Relaxed point defects in SbCd2Na3O6 (Fddd)

Each is one defect in a periodic cell, named by the atoms that it adds and removes. Nearby atoms may have rearranged, and its site needn't be the most stable one. Unless it was free, the lattice is the bulk crystal's, which may come from another functional.

One interstitial H atom (Cd16HNa24O48Sb8, charge +1), loosely relaxed in r2SCAN:
97
Lattice="0 -4.6875 -9.7477 6.5507 -9.3751 0 -6.5507 -9.3751 0" pbc="T T T"
Na -0.953 -19.969 -9.329
Na -4.074 -15.253 -9.014
Na 2.471 -15.226 -9.017
Na -0.805 -10.546 -9.012
Cd -0.823 -15.226 -8.902
Cd 2.454 -10.556 -8.898
Cd -4.027 -10.525 -8.945
Cd -0.827 -5.875 -8.881
O 2.254 -12.871 -8.751
O -0.967 -17.609 -8.743
O 2.669 -17.589 -8.736
O -0.613 -12.902 -8.744
O 5.964 -12.853 -8.721
O -4.32 -12.83 -8.716
O 2.703 -8.259 -8.742
O -1.021 -8.199 -8.739
H 0.088 -19.675 -7.58
O 0.875 -20.145 -7.269
Sb -2.405 -17.613 -7.317
Na 0.857 -17.33 -7.292
O -2.435 -15.603 -7.314
O 4.111 -15.564 -7.303
O 0.825 -14.903 -7.309
Sb -5.734 -12.961 -7.306
Sb 0.82 -12.892 -7.31
Na 4.091 -12.859 -7.313
Na -2.45 -12.834 -7.306
O 0.827 -10.879 -7.312
O 4.205 -10.258 -7.338
O -2.468 -10.219 -7.301
Sb -2.449 -8.202 -7.299
Na 0.832 -8.243 -7.308
O 0.828 -5.561 -7.304
O -0.99 -17.631 -5.864
O 2.673 -17.546 -5.865
O -4.33 -12.853 -5.898
O -0.611 -12.876 -5.874
O 2.255 -12.899 -5.874
O 5.951 -12.838 -5.892
O -1.013 -8.227 -5.87
O 2.705 -8.232 -5.89
Cd -4.07 -15.262 -5.733
Cd 2.482 -15.21 -5.717
Cd -0.817 -10.55 -5.719
Cd -0.938 -19.951 -5.567
Na -0.82 -15.227 -5.602
Na 2.425 -10.552 -5.599
Na -4.073 -10.507 -5.556
Na -0.817 -5.871 -5.586
Na 0.813 -17.578 -4.142
Na -2.451 -12.885 -4.132
Na 4.067 -12.906 -4.097
Na 0.811 -8.21 -4.142
Cd 0.818 -12.888 -4.018
Cd -2.452 -8.2 -4.017
Cd 4.09 -8.196 -4.01
Cd 0.82 -3.507 -4.006
O -2.67 -15.243 -3.894
O 1.026 -15.217 -3.876
O 0.608 -10.567 -3.868
O -2.259 -10.534 -3.866
O -2.657 -5.87 -3.868
O 1.023 -5.83 -3.901
O -5.963 -10.561 -3.849
O 4.25 -10.54 -3.798
Na -0.818 -15.21 -2.488
O 2.44 -7.859 -2.455
Sb 2.446 -5.853 -2.453
O -0.831 -17.913 -2.415
Sb 2.451 -15.237 -2.443
O -4.1 -13.22 -2.442
O 2.45 -13.231 -2.422
O -0.824 -12.562 -2.43
Sb -0.824 -10.551 -2.433
Na 2.431 -10.564 -2.414
Na -4.101 -10.54 -2.427
Sb 5.72 -10.544 -2.392
O -0.821 -8.542 -2.438
O -4.096 -7.87 -2.434
Na -0.814 -5.867 -2.441
O -0.822 -3.175 -2.419
O 1.02 -15.258 -0.989
O -2.67 -15.223 -1.029
O -2.26 -10.564 -0.991
O 4.293 -10.558 -0.96
O -5.94 -10.524 -0.968
O 0.603 -10.53 -0.993
O -2.651 -5.852 -1.019
O 1.023 -5.872 -1.012
Cd 0.832 -17.581 -0.859
Cd -2.462 -12.878 -0.859
Cd 0.81 -8.201 -0.854
Cd 4.092 -12.894 -0.843
Na 4.04 -8.225 -0.761
Na 0.82 -12.887 -0.722
Na -2.439 -8.203 -0.75
Na 0.812 -3.522 -0.728

One interstitial H atom (Cd16HNa24O48Sb8, charge -1), loosely relaxed in r2SCAN:
97
Lattice="0 -4.6875 -9.7477 6.5507 -9.3751 0 -6.5507 -9.3751 0" pbc="T T T"
Na -0.778 -19.866 -9.025
Na -4.128 -15.229 -9.023
Na 2.453 -15.231 -8.956
Na -0.829 -10.534 -9.001
Cd -0.827 -15.22 -8.888
H 4.141 -14.088 -8.909
Cd -4.084 -10.545 -8.899
Cd 2.432 -10.53 -8.903
Cd -0.969 -5.751 -8.888
O -0.434 -22.066 -8.78
O -1.024 -17.548 -8.754
O 2.654 -8.213 -8.759
O 2.661 -17.606 -8.717
O -4.206 -12.866 -8.741
O -0.663 -12.894 -8.732
O 2.135 -12.787 -8.747
O -1.043 -8.165 -8.716
Na 4.105 -12.775 -7.358
O 0.905 -20.204 -7.252
Sb -2.461 -17.573 -7.324
Na 0.829 -17.61 -7.294
O -2.471 -15.568 -7.32
O 0.792 -14.883 -7.3
Sb -5.676 -12.854 -7.334
Na -2.448 -12.874 -7.293
Sb 0.783 -12.869 -7.296
O 0.786 -10.853 -7.283
O -2.445 -10.243 -7.293
O 4.096 -10.204 -7.341
Sb -2.464 -8.241 -7.257
Na 0.796 -8.17 -7.32
O 0.812 -5.497 -7.348
O 4.063 -15.682 -7.101
O -1.03 -17.581 -5.892
O -4.267 -12.919 -5.868
O 2.234 -12.892 -5.875
O 5.966 -12.864 -5.914
O 2.656 -8.193 -5.89
Cd -0.787 -19.916 -5.764
O 2.634 -17.657 -5.814
O -0.635 -12.88 -5.846
O -0.999 -8.273 -5.827
Cd -4.109 -15.243 -5.747
Cd 2.427 -15.249 -5.706
Cd -0.816 -10.554 -5.693
Na -0.83 -15.237 -5.606
Na -4.07 -10.572 -5.564
Na 2.466 -10.545 -5.625
Na -0.807 -5.857 -5.62
Na 4.098 -12.899 -4.163
Na 0.837 -17.599 -4.145
Na -2.45 -12.901 -4.139
Na 0.808 -8.21 -4.146
Cd 0.831 -3.531 -4.055
Cd 0.822 -12.898 -4.017
O 4.327 -10.546 -3.984
Cd -2.459 -8.203 -4.009
Cd 4.094 -8.22 -4.036
O -2.659 -15.258 -3.886
O 1.022 -15.235 -3.871
O -5.905 -10.574 -3.887
O 0.611 -10.568 -3.856
O -2.658 -5.88 -3.851
O 1.028 -5.859 -3.891
O -2.256 -10.548 -3.845
O -0.814 -17.943 -2.478
Na 2.441 -10.565 -2.485
Sb 5.734 -10.592 -2.49
O 2.447 -7.872 -2.454
Sb 2.457 -5.864 -2.451
O -0.778 -3.239 -2.499
Na -0.813 -15.263 -2.437
Sb 2.463 -15.23 -2.431
O -4.086 -13.231 -2.45
O 2.459 -13.227 -2.45
O -0.812 -12.567 -2.424
Na -4.104 -10.555 -2.422
Sb -0.82 -10.556 -2.422
O -0.822 -8.545 -2.425
O -4.091 -7.868 -2.416
Na -0.816 -5.824 -2.444
O 4.253 -10.691 -1.218
O -2.667 -15.224 -1.015
O 1.035 -15.228 -1.009
O -2.259 -10.571 -0.992
O -5.975 -10.548 -1.004
O 0.61 -10.532 -0.99
O 1.017 -5.862 -1.021
O -2.65 -5.833 -0.995
Cd 0.826 -17.598 -0.861
Cd -2.46 -12.901 -0.857
Cd 4.113 -12.891 -0.841
Cd 0.806 -8.198 -0.848
Na 4.104 -8.219 -0.807
Na 0.845 -12.877 -0.728
Na -2.454 -8.198 -0.711
Na 0.798 -3.5 -0.736

One interstitial H atom (Cd16HNa24O48Sb8, atomic moments summing to 0.7 μB), loosely relaxed in r2SCAN:
97
Lattice="0 -4.6875 -9.7477 6.5507 -9.3751 0 -6.5507 -9.3751 0" pbc="T T T"
Na -0.804 -19.902 -9.028
Na 2.376 -15.277 -9
Na -4.094 -15.235 -9.02
Na -0.816 -10.55 -9.02
Cd -0.83 -15.232 -8.892
Cd -4.088 -10.548 -8.903
Cd 2.445 -10.538 -8.907
Cd -0.833 -5.848 -8.894
O -1.027 -17.563 -8.752
H 4.093 -14.097 -8.829
O 5.993 -12.83 -8.762
O 2.658 -8.221 -8.752
O 2.662 -17.604 -8.739
O -4.271 -12.871 -8.745
O -0.621 -12.906 -8.745
O 2.223 -12.852 -8.749
O -1.029 -8.178 -8.741
O 0.848 -20.238 -7.296
Sb -2.459 -17.58 -7.317
Na 0.82 -17.615 -7.309
O -2.464 -15.572 -7.315
O 0.805 -14.895 -7.303
Sb -5.711 -12.876 -7.315
Na -2.449 -12.871 -7.306
Sb 0.809 -12.885 -7.304
Na 4.095 -12.712 -7.274
O 0.812 -10.875 -7.309
O -2.445 -10.229 -7.312
O 4.094 -10.217 -7.317
Sb -2.459 -8.226 -7.297
Na 0.81 -8.2 -7.314
O 0.816 -5.514 -7.329
O 4.087 -15.611 -7.243
O -1.026 -17.593 -5.883
O 2.656 -17.594 -5.859
O -4.285 -12.912 -5.877
O -0.62 -12.876 -5.868
O 2.244 -12.899 -5.871
O 5.952 -12.866 -5.886
O -1.018 -8.24 -5.865
O 2.659 -8.194 -5.883
Cd -0.798 -19.911 -5.731
Cd -4.097 -15.241 -5.734
Cd 2.451 -15.237 -5.724
Cd -0.812 -10.552 -5.714
Na -0.824 -15.236 -5.609
Na -4.084 -10.552 -5.594
Na 2.452 -10.54 -5.601
Na -0.816 -5.855 -5.612
Na 0.831 -17.583 -4.145
Na -2.454 -12.896 -4.149
Na 4.094 -12.894 -4.144
Na 0.81 -8.203 -4.145
Cd 0.819 -12.892 -4.021
Cd -2.454 -8.202 -4.017
Cd 4.095 -8.209 -4.032
Cd 0.826 -3.52 -4.035
O -2.659 -15.254 -3.883
O 1.028 -15.223 -3.876
O -5.917 -10.565 -3.874
O 0.616 -10.563 -3.866
O -2.252 -10.537 -3.87
O 4.312 -10.539 -3.906
O -2.66 -5.875 -3.87
O 1.023 -5.846 -3.886
O -0.812 -17.924 -2.453
Sb 5.738 -10.561 -2.458
O 2.451 -7.868 -2.452
Sb 2.456 -5.858 -2.451
O -0.803 -3.198 -2.456
Na -0.813 -15.233 -2.446
Sb 2.46 -15.234 -2.438
O -4.093 -13.225 -2.446
O 2.458 -13.226 -2.44
O -0.819 -12.561 -2.437
Na -4.089 -10.554 -2.434
Sb -0.821 -10.552 -2.436
Na 2.453 -10.558 -2.448
O -0.819 -8.543 -2.433
O -4.09 -7.869 -2.431
Na -0.817 -5.831 -2.441
O 4.286 -10.603 -1.067
O -2.664 -15.218 -1.013
O 1.027 -15.245 -1.005
O -2.253 -10.567 -0.999
O -5.949 -10.537 -0.998
O 0.609 -10.536 -0.996
O 1.024 -5.874 -1.013
O -2.656 -5.839 -1.002
Cd 0.827 -17.582 -0.86
Cd -2.459 -12.894 -0.858
Cd 4.1 -12.893 -0.852
Cd 0.816 -8.203 -0.856
Na 4.097 -8.176 -0.809
Na 0.815 -12.893 -0.739
Na -2.455 -8.2 -0.723
Na 0.818 -3.513 -0.737
